Relaxed point defects in La8Sc7LuSbAsBr2Se12S8 (P1)

Each is one defect in a periodic cell, named by the atoms that it adds and removes. Nearby atoms may have rearranged, and its site needn't be the most stable one. Unless it was free, the lattice is the bulk crystal's, which may come from another functional.

One Sc vacancy (As2Br4La16Lu2S16Sb2Sc13Se24, net moment 1 μB), relaxed in r2SCAN:
79
Lattice="-9.1908 0.0146 -10.2291 -19.4371 9.6974 -10.2291 -17.2282 9.7265 -30.6881" pbc="T T T"
S -40.788 16.96 -45.681
Se -37.394 15.132 -43.589
La -39.855 16.924 -43.006
Se -34.395 14.045 -41.692
Sc -31.862 14.57 -41.007
S -36.208 17.041 -40.498
La -29.121 12.217 -38.88
Se -32.802 15.097 -38.51
Br -26.34 10.255 -38.333
La -35.174 16.894 -37.787
Se -29.716 13.98 -36.54
Sc -22.104 9.656 -35.857
Lu -32.34 14.472 -35.861
Sc -27.188 14.519 -35.854
Se -24.646 9.035 -35.232
S -26.829 12.13 -35.111
Se -34.98 15.01 -35.144
La -24.254 12.167 -33.777
La -29.375 12.107 -33.708
Se -21.724 10.179 -33.217
Se -31.912 13.885 -33.206
Sb -25.742 10.18 -31.661
S -28.562 12.262 -31.04
Sc -23.087 9.588 -30.906
Sc -17.645 9.66 -30.886
Sc -27.831 14.581 -30.751
S -22.481 12.03 -30.084
Br -20.249 9.144 -29.965
Se -30.411 15.201 -30.007
S -32.488 12.091 -29.864
La -25.06 12.139 -28.844
La -29.911 12.193 -28.619
Se -23.65 9.053 -28.249
Br -27.41 10.212 -28.065
Se -27.356 14.016 -28.111
La -20.974 7.227 -27.588
S -18.379 7.262 -26.332
Se -20.537 10.215 -26.281
S -23.91 12.01 -26.184
Sc -23.169 9.646 -25.636
Sc -18.006 9.64 -25.385
S -22.353 7.293 -25.106
Se -25.777 9.093 -24.919
S -28.03 12.063 -24.874
La -25.373 12.05 -23.743
Se -22.644 10.218 -23.009
As -18.652 9.286 -22.813
La -16.493 7.084 -22.579
La -21.316 7.295 -22.395
S -13.87 7.153 -21.32
Se -16.026 3.949 -21.187
Sb -26.365 10.423 -21.148
Sc -13.459 4.758 -20.515
Sc -23.7 9.712 -20.523
S -17.835 6.998 -20.056
Br -21.154 9.097 -19.737
Se -14.451 5.36 -18.02
Se -24.74 9.077 -18.017
La -16.878 7.147 -17.464
La -22.103 7.224 -17.428
S -19.487 7.216 -16.237
Se -21.698 10.203 -16.151
Se -11.397 4.274 -16.101
Lu -14.014 4.848 -15.329
Sc -8.898 4.793 -15.348
Sc -19.215 9.569 -15.249
Se -16.648 5.412 -14.687
La -11.211 2.28 -13.4
Se -9.888 5.301 -12.85
As -20.22 9.037 -12.89
Se -13.554 4.227 -12.705
La -17.554 7.244 -12.364
S -14.85 7.289 -11.103
S -10.411 2.339 -10.627
Sc -9.423 4.72 -10.206
Se -12.081 5.369 -9.529
La -6.476 2.414 -8.163
Se -9.037 4.111 -7.637
S -5.509 2.342 -5.511
